Relaxed structures: amorphous SiO2/HfO2 with an oxide layer of 50% Pa and 50% Ti

Each slab has the added oxide between SiO2 below and HfO2 above. Learned potentials melted, quenched and relaxed it. DFT then relaxed only its middle, for up to 12 steps.

A slab (Hf24O114Pa4Si24Ti4), relaxed in r2SCAN:
170
Lattice="10.5 0 0 0 10.5 0 0 0 29" pbc="T T F"
O 1.002 2.716 5.131
O 2.104 0.169 5.194
O 9.487 4.816 5.249
O 2.278 7.878 5.153
O 1.642 5.239 5.26
O 3.65 2.209 5.396
O 10.461 9.365 5.456
Si 2.14 1.703 5.746
Si 0.465 4.179 5.673
Si 1.547 9.244 5.735
O 4.192 6.049 5.838
O 9.032 7.354 5.839
O 7.857 9.764 5.802
O 6.905 5.936 5.896
Si 2.596 6.413 5.858
O 5.622 3.816 5.995
Si 8.516 5.862 6.11
O 6.033 1.217 6.168
Si 4.952 2.414 6.344
Si 9.152 8.893 6.267
Si 5.515 5.344 6.511
Si 6.982 0.121 6.87
O 0.287 3.91 7.264
O 1.738 9.137 7.338
O 2.01 1.713 7.382
O 2.138 6.531 7.413
O 8.753 5.523 7.674
O 6.092 9.52 7.7
O 8.085 0.843 7.854
O 4.447 2.524 7.895
O 9.304 9.105 7.903
O 5.449 5.414 8.147
Si 2.284 7.912 8.235
O 3.814 0.083 8.262
Si 3.244 1.565 8.424
Si 9.769 4.477 8.364
O 3.886 8.082 8.484
Si 9.174 0.008 8.743
Si 4.805 9.402 8.671
O 0.177 0.573 8.875
O 9.086 3.345 9.267
O 10.495 5.554 9.401
O 1.509 7.793 9.608
Si 5.716 5.393 9.756
O 2.463 1.559 9.878
O 6.838 4.271 10.087
O 6.203 6.868 10.144
O 5.415 9.509 10.144
Si 1.054 0.8 10.233
O 8.627 0.046 10.323
O 8.754 7.56 10.458
Si 8.261 3.78 10.621
Si 9.741 6.32 10.62
O 4.48 4.918 10.778
O 1.148 9.864 11.04
Si 1.436 8.272 11.127
O 0.105 1.698 11.183
Pa 6.854 8.505 11.332
O 9.063 5.003 11.375
Si 9.101 1.144 11.531
O 8.135 2.451 11.527
O 0.385 7.051 11.69
O 2.756 8.103 11.983
Si 4.514 4.78 12.408
O 5.314 7.675 12.492
O 6.507 10.173 12.507
O 9.156 0.401 12.926
O 6.01 5.088 12.908
Si 3.824 7.479 13.018
O 4.045 3.382 13.098
O 3.479 5.852 13.109
O 8.142 6.629 13.249
Si 6.953 5.781 14.031
Pa 10.146 6.628 14.037
O 10.457 8.675 14.035
O 4.701 0.99 14.069
Ti 6.314 0.081 14.325
Si 4.159 2.428 14.423
O 3.672 8.126 14.442
O 7.788 9.23 14.411
O 0.46 4.672 14.462
Ti 9.497 10.139 14.584
O 7.605 4.467 14.764
O 7.401 1.43 15.022
O 2.653 2.429 15.1
O 6.303 6.803 15.074
O 0.239 0.931 15.198
O 1.421 6.782 15.331
O 5.072 3.128 15.621
Pa 2.134 4.715 15.709
O 9.023 6.762 15.875
O 5.701 9.646 15.884
O 2.43 9.914 15.855
Hf 7.049 3.09 16.007
Ti 1.743 0.969 16.121
Hf 7.3 8.274 16.121
Hf 2.84 7.979 16.178
O 9.167 9.634 16.45
O 3.619 5.958 16.481
O 0.607 4.97 17.417
O 2.845 3.681 17.501
O 8.166 4.092 17.46
Hf 9.285 5.794 17.629
O 6.803 6.747 17.649
O 3.584 0.989 17.727
O 0.914 0.737 17.84
O 6.243 1.414 17.823
O 4.236 8.058 17.753
O 1.405 8.221 17.797
O 5.62 4.422 18.012
O 6.888 9.101 17.956
Hf 5.016 9.939 18.046
Ti 5.083 6.243 18.152
Hf 10.197 9.489 18.184
Hf 4.566 2.68 18.275
O 9.26 7.718 18.351
O 3.309 6.096 19.238
Hf 7.303 4.158 19.446
Pa 1.81 4.436 19.37
Hf 7.53 7.841 19.446
Hf 2.144 0.873 19.488
Hf 7.391 0.931 19.549
O 8.429 5.815 19.532
Hf 2.328 7.932 19.544
O 3.356 9.714 19.51
O 8.705 9.927 19.518
O 8.43 2.589 19.634
O 3.254 2.634 19.775
O 0.744 2.739 19.933
O 5.847 6.456 19.889
O 5.842 2.705 19.979
O 0.838 6.292 19.962
O 0.851 9.67 19.971
O 5.899 9.924 19.954
O 1.857 0.989 21.608
O 7.104 0.985 21.596
O 1.86 4.487 21.614
O 7.107 4.492 21.598
O 1.857 7.982 21.607
O 7.105 7.984 21.602
O 4.577 0.978 21.796
O 9.832 0.988 21.797
O 4.582 4.481 21.805
O 9.833 4.484 21.802
O 4.58 7.978 21.802
O 9.831 7.986 21.796
Hf 0.45 2.736 22.096
Hf 5.693 2.73 22.079
Hf 0.451 6.235 22.093
Hf 5.699 6.231 22.09
Hf 0.448 9.735 22.087
Hf 5.694 9.73 22.085
Hf 3.113 0.977 23.192
Hf 8.36 0.985 23.181
Hf 3.116 4.478 23.198
Hf 8.36 4.484 23.184
Hf 3.112 7.976 23.193
Hf 8.363 7.985 23.184
O 7.068 2.737 23.547
O 1.821 2.729 23.571
O 4.264 2.724 23.615
O 9.508 2.733 23.617
O 1.821 6.237 23.569
O 4.264 6.226 23.62
O 7.07 6.236 23.563
O 9.51 6.237 23.611
O 1.821 9.734 23.559
O 4.264 9.727 23.617
O 7.069 9.741 23.553
O 9.51 9.735 23.61

A slab (Hf24O114Pa4Si24Ti4), relaxed in r2SCAN:
170
Lattice="10.5 0 0 0 10.5 0 0 0 29" pbc="T T F"
O 3.56 4.599 5.052
O 1.228 3.155 5.255
O 6.222 5.467 5.307
O 5.62 2.829 5.379
O 1.014 5.761 5.405
O 0.452 0.403 5.65
Si 5.069 4.354 5.699
Si 2.032 4.522 5.704
O 8.871 6.285 5.72
O 6.392 0.08 5.763
O 6.923 8.059 5.828
O 0.21 8.219 5.91
Si 7.275 6.494 6.061
Si 0.953 1.858 6.216
Si 10.4 6.647 6.207
Si 6.131 1.59 6.331
Si 7.186 9.444 6.642
Si 10.399 9.663 6.583
O 2.431 1.623 6.826
O 8.786 9.761 6.753
O 7.603 1.926 6.89
O 10.278 2.245 7.27
O 4.848 4.446 7.306
O 2.263 4.556 7.316
O 5.017 1.381 7.484
O 8.531 4.134 7.646
O 7.056 6.276 7.653
Si 8.781 2.547 7.778
O 0.083 6.417 7.817
Si 3.51 1.493 8.018
O 0.661 9.747 8.028
O 6.623 9.384 8.178
Si 3.548 4.322 8.275
Si 7.683 5.137 8.584
O 3.064 0.186 8.827
O 3.448 2.837 8.922
O 8.8 2.038 9.35
Si 10.119 6.744 9.342
Si 1.526 10.378 9.273
O 6.646 4.193 9.377
O 3.354 5.384 9.451
O 8.757 5.85 9.627
O 0.787 1.26 9.675
O 9.692 8.262 9.729
Si 6.077 9.313 9.688
O 5.088 8.008 9.935
O 5.431 0.237 10.138
O 0.941 6.411 10.198
Si 9.892 1.508 10.462
O 7.352 9.095 10.617
Si 2.314 5.714 10.668
O 1.744 9.608 10.7
Si 6.292 4.079 10.96
Si 8.91 8.999 10.974
O 9.416 0.069 11.097
O 5.513 5.502 11.175
Si 4.848 6.983 11.201
O 5.502 2.697 11.28
Si 5.009 1.14 11.436
O 1.838 4.358 11.422
O 3.264 6.736 11.514
O 3.377 1.106 11.574
O 10.236 2.645 11.59
O 7.639 4.241 11.823
Si 2.46 10.316 12.007
O 8.925 7.983 12.246
Si 0.526 3.894 12.286
O 5.735 7.688 12.394
O 10.06 5.21 12.497
O 5.636 0.392 12.743
O 3.497 9.279 12.694
Pa 8.076 6.034 12.927
O 1.319 0.284 13.064
Ti 5.208 9.163 13.351
O 0.961 3.742 13.851
O 6.398 5.236 13.927
Si 0.876 0.166 14.632
O 6.759 9.194 14.634
Ti 0.36 5.343 14.719
O 9.139 6.01 14.742
O 1.522 6.744 14.803
O 4.54 8.158 14.82
O 9.852 10.129 14.796
O 3.558 3.996 15.133
O 1.865 9.544 15.297
O 1.133 1.514 15.478
Pa 5.476 4.389 15.636
Ti 8.175 10.007 15.566
Pa 2.781 7.881 16.061
O 6.712 6.592 16.201
Ti 5.949 8.233 16.212
O 7.805 1.009 16.28
Hf 2.225 2.954 16.282
O 7.317 4.147 16.403
O 0.718 4.675 16.384
O 4.061 6.216 16.539
O 3.912 1.886 16.619
O 4.519 9.226 17.091
O 7.308 9.164 17.074
O 5.444 4.326 18.009
Hf 3.876 0.507 18.09
O 2.425 4.353 18.136
Pa 7.567 5.618 18.067
O 9.43 6.916 18.113
O 2.135 9.717 18.142
O 1.96 1.817 18.158
O 9.339 4.416 18.232
O 2.212 6.998 18.194
O 9.474 9.69 18.18
Hf 7.726 0.481 18.353
O 5.822 1.255 18.397
O 9.384 1.703 18.359
Hf 0.541 5.522 18.434
O 5.701 6.982 18.425
Hf 3.99 5.673 18.613
Hf 0.509 0.379 18.716
Hf 5.714 2.899 19.7
O 7.386 4.13 19.744
Hf 9.306 8.232 19.695
O 7.436 9.447 19.735
Hf 2.308 3.048 19.805
Hf 9.235 3.075 19.792
Hf 2.294 8.364 19.776
O 4.127 9.444 19.755
Hf 5.78 8.327 19.871
O 3.897 1.628 20.041
O 0.576 4.187 19.959
O 4.062 4.172 20.088
O 0.548 9.428 20.146
O 7.571 1.67 20.2
O 0.532 6.881 20.156
O 7.643 6.909 20.16
O 0.559 1.663 20.299
O 3.917 6.92 20.254
O 2.271 2.78 21.88
O 5.773 2.784 21.877
O 9.265 2.787 21.881
O 2.287 8.03 21.873
O 5.78 8.033 21.873
O 9.273 8.034 21.879
O 2.276 0.254 22.069
O 5.78 0.258 22.068
O 9.278 0.257 22.071
O 2.279 5.503 22.072
O 5.779 5.505 22.075
O 9.279 5.508 22.082
Hf 0.527 1.37 22.362
Hf 4.027 1.372 22.357
Hf 7.527 1.376 22.36
Hf 0.531 6.618 22.362
Hf 4.031 6.621 22.359
Hf 7.528 6.624 22.365
Hf 2.277 4.034 23.465
Hf 5.776 4.035 23.465
Hf 9.275 4.035 23.469
Hf 2.281 9.283 23.458
Hf 5.78 9.286 23.457
Hf 9.278 9.287 23.462
O 0.521 2.738 23.835
O 4.026 2.741 23.832
O 7.52 2.742 23.838
O 0.536 7.989 23.829
O 4.035 7.991 23.83
O 7.525 7.993 23.837
O 0.531 5.18 23.895
O 4.025 5.184 23.89
O 7.526 5.185 23.894
O 0.529 10.43 23.888
O 4.028 10.434 23.882
O 7.53 10.436 23.885

A slab (Hf24O114Pa4Si24Ti4), relaxed in r2SCAN:
170
Lattice="10.5 0 0 0 10.5 0 0 0 29" pbc="T T F"
O 8.038 7.598 5.064
O 1.297 8.131 5.15
O 9.515 9.741 5.087
O 1.598 0.231 5.314
O 1.614 5.299 5.267
O 8.597 4.931 5.45
O 6.602 9.758 5.543
O 2.584 2.646 5.564
Si 0.568 9.525 5.647
Si 8.099 9.102 5.694
O 4.185 0.449 6.025
Si 8.619 6.443 6.028
Si 1.216 6.733 5.99
Si 2.69 1.112 6.147
O 0.085 3.268 6.062
Si 1.607 3.85 6.072
O 10.165 6.702 6.43
Si 9.147 3.828 6.526
O 7.977 2.748 6.691
Si 5.559 10.349 6.683
O 2.138 6.81 7.326
O 8.351 9.051 7.306
O 0.426 9.484 7.274
O 6.371 1.012 7.43
O 7.773 6.522 7.401
O 2.039 4.202 7.59
O 2.243 1.185 7.716
O 9.152 0.88 7.891
Si 7.746 1.691 7.887
O 5.19 9.317 7.915
O 9.245 4.48 8.034
Si 9.56 9.828 8.061
Si 2.451 5.575 8.338
Si 8.066 5.465 8.581
O 4.051 5.562 8.584
O 6.657 4.666 8.661
Si 2.461 1.161 9.289
O 3.927 0.531 9.547
O 7.514 2.008 9.471
Si 5.303 5.036 9.529
Si 4.878 9.722 9.466
O 9.533 9.304 9.576
O 1.571 5.725 9.667
O 8.686 6.265 9.805
O 1.334 0.271 10.045
O 2.325 2.625 9.984
O 6.287 10.178 10.104
O 4.902 3.638 10.233
O 4.236 8.528 10.363
Si 7.056 0.987 10.657
O 5.73 6.021 10.797
Si 9.167 9.471 11.133
Si 1.48 5.845 11.266
O 8.312 0.308 11.421
Si 8.951 6.522 11.365
Si 2.263 2.856 11.594
Si 1.312 0.102 11.687
O 6.174 1.812 11.707
Si 5.155 3.055 11.73
O 0.002 6.293 11.739
O 2.496 7.014 11.713
O 8.535 8.077 11.682
Si 3.423 8.351 11.778
O 1.793 4.376 11.906
O 0.013 9.683 12.004
O 2.616 9.734 12.001
O 8 5.467 12.112
O 1.324 1.665 12.236
O 3.714 2.561 12.234
Si 6.389 5.648 12.29
O 5.733 4.223 12.682
O 4.269 8.18 13.124
O 6.268 6.697 13.494
O 1.14 10.229 14.136
O 8.961 6.948 14.571
O 6.526 1.8 14.709
Ti 3.83 7.341 14.718
O 3.405 2.601 14.873
O 3.582 5.537 14.867
Hf 7.111 7.79 14.953
O 2.14 7.881 14.995
Pa 0.143 8.612 15
O 9.754 1.644 15.12
O 8.307 9.473 15.074
Pa 1.628 1.296 15.511
Ti 4.919 1.635 15.696
O 3.379 0.369 15.831
Pa 8.042 1.059 15.925
O 5.181 7.687 15.917
Ti 3.438 4.159 16.023
O 9.394 4.146 16.183
Ti 9.063 5.902 16.219
O 1.645 3.533 16.348
O 5.211 3.353 16.371
O 6.025 0.24 16.485
O 0.034 7.082 16.514
O 0.353 10.147 16.467
O 7.402 6.706 16.559
O 3.774 4.779 17.785
O 9.383 1.59 17.928
O 1.486 1.577 18.028
Pa 0.126 3.6 18.009
O 4.25 1.706 18.095
O 9.261 5.607 18.148
Hf 5.644 7.242 18.138
O 6.838 1.904 18.189
O 4.335 8.86 18.182
O 6.832 8.873 18.217
O 1.297 5.393 18.315
O 9.492 8.795 18.293
O 6.405 5.272 18.393
O 1.525 8.755 18.408
Hf 5.455 0.028 18.527
Hf 5.415 3.487 18.504
Hf 0.226 10.438 18.587
Hf 0.188 7.143 18.7
O 4.059 6.837 19.521
Hf 2.839 1.734 19.686
Hf 8.125 1.813 19.741
O 9.227 3.575 19.678
Hf 2.824 5.211 19.673
Hf 2.994 8.688 19.731
Hf 7.951 5.359 19.755
Hf 8.13 8.811 19.791
O 3.987 0.033 20.002
O 9.26 0.107 20.026
O 1.469 3.44 20.015
O 4.016 3.499 19.984
O 6.724 7.121 20.099
O 1.474 0.119 20.206
O 6.724 0.089 20.168
O 6.754 3.518 20.215
O 1.587 7.004 20.25
O 9.262 7.052 20.152
O 2.637 1.794 21.852
O 7.887 1.793 21.857
O 2.635 5.294 21.855
O 7.887 5.293 21.858
O 2.637 8.794 21.851
O 7.889 8.792 21.857
O 0.108 1.793 22.045
O 5.359 1.794 22.049
O 0.107 5.294 22.049
O 5.357 5.292 22.049
O 0.108 8.794 22.048
O 5.361 8.793 22.048
Hf 1.224 0.044 22.334
Hf 6.475 0.043 22.338
Hf 1.223 3.545 22.336
Hf 6.474 3.544 22.341
Hf 1.222 7.045 22.335
Hf 6.474 7.042 22.339
Hf 3.887 1.792 23.439
Hf 9.14 1.792 23.44
Hf 3.886 5.291 23.439
Hf 9.137 5.293 23.443
Hf 3.887 8.792 23.436
Hf 9.138 8.793 23.441
O 2.592 0.047 23.808
O 7.843 0.046 23.814
O 2.592 3.545 23.811
O 7.843 3.545 23.816
O 2.591 7.048 23.81
O 7.841 7.045 23.815
O 5.034 0.042 23.861
O 10.285 0.044 23.861
O 5.034 3.542 23.866
O 10.285 3.542 23.863
O 5.032 7.041 23.861
O 10.284 7.044 23.864

A slab (Hf24O114Pa4Si24Ti4), relaxed in r2SCAN:
170
Lattice="10.5 0 0 0 10.5 0 0 0 29" pbc="T T F"
O 3.55 8.438 5.027
O 6.117 7.909 5.089
O 0.806 8.001 5.222
O 8.722 7.001 5.26
O 2.307 5.9 5.468
Si 2.321 7.546 5.649
O 5.354 0.035 5.686
O 6.654 5.325 5.729
Si 4.986 8.916 5.714
Si 7.18 6.887 5.819
O 6.625 2.439 6.091
Si 10.06 7.42 6.126
Si 6.469 0.862 6.611
O 7.717 10.283 6.555
O 0.992 3.598 6.662
Si 6.401 3.985 6.672
Si 1.484 5.181 6.717
O 0.138 6.085 6.886
O 4.889 4.062 7.242
O 9.618 8.591 7.177
O 7.299 7.582 7.305
O 2.421 7.739 7.264
O 4.834 8.659 7.32
Si 8.091 9.01 7.542
O 7.447 4.266 7.871
O 2.571 5.163 7.943
Si 1.266 2.675 7.997
O 0.709 1.144 8.11
Si 3.432 8.661 8.114
O 2.777 10.134 8.107
O 6.251 1.048 8.236
O 2.889 2.609 8.188
Si 3.678 4.028 8.308
Si 1.539 0.068 9.042
O 7.956 9.634 9.021
O 0.744 3.53 9.245
Si 7.722 4.51 9.434
Si 6.698 0.064 9.486
O 3.503 8.122 9.618
O 0.783 9.234 9.63
O 4.051 4.498 9.825
O 8.392 5.954 9.784
O 8.739 3.346 9.871
O 5.643 9.456 9.988
O 2.004 0.82 10.422
O 6.453 4.422 10.405
Si 10.223 3.512 10.464
O 7.074 1.075 10.666
Si 4.709 8.325 10.676
O 5.295 6.806 10.814
Si 5.107 5.177 10.86
O 9.72 7.711 11.136
O 10.375 4.987 11.157
Si 9.223 6.168 11.169
Si 0.528 8.676 11.152
O 10.462 2.181 11.353
Si 1.047 1.042 11.714
O 1.651 7.818 11.949
O 0.274 10.094 12.019
O 4.246 9.024 12.06
Si 7.117 1.436 12.226
O 4.792 4.815 12.416
O 7.857 2.855 12.52
O 8.408 5.83 12.547
O 5.585 1.499 12.793
O 7.987 0.274 12.979
O 1.87 1.555 13.005
O 0.081 3.735 13.563
O 6.399 8.229 13.62
Hf 1.748 7.185 13.841
O 2.245 5.071 13.909
O 3.827 7.009 13.926
Pa 8.449 4.22 13.979
O 10.336 7.978 13.986
Hf 4.493 8.995 13.969
Ti 4.016 5.052 14.062
Si 5.173 1.885 14.34
Pa 9.065 9.617 14.339
O 3.918 2.951 14.446
Pa 1.294 2.683 14.716
O 2.45 9.056 14.714
O 0.22 0.557 14.812
O 6.508 2.613 14.945
O 4.914 0.363 15.022
Si 6.584 7.405 14.992
O 6.444 5.791 15.138
O 9.236 2.831 15.411
O 9.382 5.527 15.404
O 8.036 7.886 15.559
O 7.715 0.105 15.825
O 1.482 6.646 15.947
O 5.433 8.193 15.899
Ti 1.379 10.024 15.903
O 3.983 5.312 16.068
O 10.268 9.084 16.246
O 2.219 1.246 16.262
Hf 7.769 2.045 16.554
Si 2.461 5.496 16.606
O 1.621 4.059 16.654
Pa 9.68 6.972 16.78
Hf 5.99 9.898 16.993
Ti 6.106 5.271 17.181
O 6.713 3.674 17.314
O 1.732 9.722 17.75
O 6.368 1.193 17.832
O 7.721 6.073 17.838
O 4.292 10.016 18.145
O 8.931 2.144 18.154
O 2.456 5.837 18.193
O 7.217 9.078 18.221
Hf 2.818 1.124 18.296
O 10.182 5.615 18.377
O 5.141 5.35 18.68
Hf 1.124 4.162 18.849
O 9.961 8.176 18.758
O 1.139 2.138 18.889
O 4.218 2.362 18.858
Hf 1.13 9.074 19.504
Hf 6.043 2.062 19.592
Hf 8.535 5.413 19.69
Hf 8.451 9.18 19.721
Hf 3.703 6.065 19.81
Hf 9.649 1.878 19.904
O 4.828 7.769 19.925
Ti 4.34 9.493 20.032
O 10.243 10.423 19.963
O 2.56 0.024 20.102
O 10.042 3.909 20.099
O 7.831 0.685 20.222
O 7.323 3.827 20.195
O 2.449 4.34 20.262
O 7.893 7.311 20.315
O 2.192 7.533 20.263
O 5.369 0.377 20.447
O 3.648 2.195 21.91
O 8.897 2.192 21.908
O 3.648 5.684 21.908
O 8.897 5.689 21.908
O 3.651 9.184 21.904
O 8.903 9.186 21.908
O 1.118 2.187 22.099
O 6.368 2.189 22.102
O 1.119 5.686 22.099
O 6.369 5.687 22.105
O 1.123 9.187 22.107
O 6.374 9.185 22.097
Hf 2.235 0.439 22.389
Hf 7.486 0.439 22.384
Hf 2.238 3.938 22.391
Hf 7.487 3.938 22.391
Hf 2.238 7.436 22.386
Hf 7.489 7.436 22.39
Hf 4.9 2.187 23.495
Hf 10.149 2.188 23.493
Hf 4.9 5.685 23.496
Hf 10.151 5.686 23.494
Hf 4.903 9.185 23.488
Hf 10.15 9.186 23.495
O 0.794 0.439 23.918
O 3.603 0.44 23.86
O 6.045 0.434 23.91
O 8.851 0.441 23.861
O 0.798 3.935 23.916
O 3.604 3.944 23.869
O 6.048 3.934 23.92
O 8.855 3.944 23.866
O 0.8 7.435 23.916
O 3.607 7.438 23.859
O 6.05 7.439 23.917
O 8.857 7.439 23.865

A slab (Hf24O114Pa4Si24Ti4), relaxed in r2SCAN:
170
Lattice="10.5 0 0 0 10.5 0 0 0 29" pbc="T T F"
O 10.174 3.996 5.091
O 0.719 6.55 5.159
O 10.313 9.225 5.252
O 7.575 3.194 5.393
O 9.475 1.37 5.482
O 2.319 4.42 5.47
O 6.128 1.006 5.569
O 4.923 3.544 5.744
Si 0.816 5 5.723
Si 9.132 2.937 5.8
Si 0.765 8.012 5.863
O 2.261 8.677 5.923
O 4.152 6.164 6.012
Si 10.264 0.127 6.136
Si 6.217 2.586 6.07
O 5.412 8.695 6.146
Si 3.755 4.588 6.242
O 3.888 0.28 6.322
O 1.303 0.606 6.352
Si 5.433 10.312 6.463
Si 2.505 10.096 6.725
Si 4.936 7.294 6.888
O 0.504 5.069 7.321
O 6.242 6.45 7.335
O 9.269 3.171 7.404
O 0.287 7.834 7.407
O 9.679 10.195 7.599
O 6.409 2.52 7.695
O 3.454 4.271 7.806
O 8.171 8.088 7.757
O 6.099 10.469 7.946
Si 9.75 4.507 8.189
O 4.032 7.667 8.193
Si 9.619 8.668 8.157
O 8.523 5.543 8.315
Si 7.463 6.754 8.328
O 2.544 9.824 8.317
Si 6.594 1.3 8.757
Si 3.244 8.682 9.218
Si 3.086 4.331 9.35
O 8.008 1.204 9.485
O 2.252 2.927 9.473
O 10.279 3.926 9.626
O 2.011 5.456 9.743
O 9.581 8.732 9.768
O 5.421 1.398 9.924
O 7.511 7.029 9.958
O 2.089 7.966 10.097
O 0.008 1.419 10.235
O 4.412 4.744 10.199
O 4.283 9.455 10.178
Si 0.828 2.84 10.259
O 10.264 6.477 10.489
Si 1.385 6.609 10.644
Si 8.974 7.452 10.596
Si 8.982 1.287 10.775
Si 4.54 0.4 10.872
O 3.111 1.025 11.355
O 6.59 4.431 11.595
O 8.66 2.537 11.746
Si 5.091 5.069 11.655
O 8.694 0.015 11.771
O 1.368 2.983 11.805
O 5.375 0.133 12.23
O 1.7 6.438 12.207
O 8.698 7.751 12.152
O 5.212 6.593 12.265
Si 2.225 1.77 12.503
O 4.256 4.259 12.74
Ti 7.396 3.343 12.776
Ti 8.358 9.278 13.009
O 1.064 0.793 13.123
O 3.22 2.104 13.762
O 6.396 2.19 13.75
Si 1.586 6.023 13.761
O 6.858 9.229 14.031
O 8.082 4.346 14.13
O 1.547 4.442 14.116
Pa 5.185 0.498 14.299
O 3.064 6.36 14.412
O 0.267 6.721 14.373
Pa 5.193 7.211 14.357
O 4.248 9.019 14.38
Hf 3.445 4.093 14.518
O 9.341 9.75 14.538
Ti 10.472 0.77 14.561
O 8.138 7.126 14.923
O 9.352 2.107 15.03
O 5.321 5.341 15.223
Si 9.572 6.561 15.457
Ti 8.502 3.59 15.696
O 0.914 0.648 16.028
O 4.412 1.155 16.041
Hf 7.955 8.951 16.026
O 9.623 5.055 16.169
O 6.772 0.11 16.375
O 6.095 8.072 16.379
O 3.567 3.951 16.505
O 9.811 7.769 16.543
O 6.967 3.338 16.658
Pa 5.274 4.456 17.493
Hf 5.395 0.755 17.749
O 9.034 9.744 17.832
O 4.009 6.323 17.945
O 1.491 2.758 18.021
O 9.364 2.759 17.971
O 1.322 6.123 18.039
O 6.583 6.106 18.024
Pa 0.327 0.937 18.061
O 1.343 9.528 18.113
O 4.342 9.59 18.104
O 4.621 2.519 18.332
Hf 5.34 7.768 18.265
Hf 0.198 7.794 18.444
Hf 0.21 4.448 18.457
O 9.376 6.117 18.521
O 6.978 0.894 19.167
O 6.891 4.151 19.505
O 6.946 8.085 19.494
Hf 8.102 2.612 19.599
Hf 2.982 2.658 19.593
Hf 7.831 5.972 19.628
Hf 2.774 6.106 19.598
Hf 2.859 9.627 19.622
Hf 8.136 9.705 19.648
O 1.712 0.913 19.711
O 1.615 4.39 19.894
O 1.714 7.853 19.889
O 9.455 0.893 20.027
O 4.131 4.46 19.973
O 4.146 0.827 20.099
O 9.413 4.253 20.103
O 4.224 7.866 20.066
O 9.513 8.166 20.066
O 3.034 2.654 21.712
O 8.285 2.656 21.717
O 3.026 6.14 21.715
O 8.276 6.14 21.717
O 3.033 9.644 21.714
O 8.285 9.644 21.715
O 0.309 2.646 21.907
O 5.56 2.649 21.91
O 0.302 6.143 21.911
O 5.552 6.148 21.916
O 0.309 9.641 21.903
O 5.555 9.645 21.91
Hf 4.444 0.899 22.198
Hf 9.695 0.893 22.197
Hf 4.439 4.397 22.202
Hf 9.685 4.393 22.203
Hf 4.439 7.896 22.202
Hf 9.69 7.892 22.199
Hf 1.776 2.645 23.295
Hf 7.027 2.648 23.299
Hf 1.771 6.141 23.299
Hf 7.022 6.146 23.302
Hf 1.775 9.641 23.295
Hf 7.025 9.646 23.297
O 0.628 0.891 23.722
O 3.067 0.897 23.663
O 5.878 0.897 23.725
O 8.318 0.898 23.664
O 0.621 4.392 23.729
O 3.062 4.394 23.673
O 5.871 4.397 23.731
O 8.312 4.397 23.678
O 0.624 7.894 23.727
O 3.063 7.893 23.67
O 5.874 7.9 23.732
O 8.315 7.894 23.668
